Relaxed crystal structures

ScPd3 (Pm-3m), relaxed in PBE:
{"group": "Pm-3m", "cell": {"a": 4.007}, "sites": [["Sc", "1a", 0, 0, 0], ["Pd", "3c", 0, 0.5, 0.5]]}

Sc3Si (Pm-3m), relaxed in PBE:
{"group": "Pm-3m", "cell": {"a": 4.316}, "sites": [["Si", "1a", 0, 0, 0], ["Sc", "3c", 0, 0.5, 0.5]]}
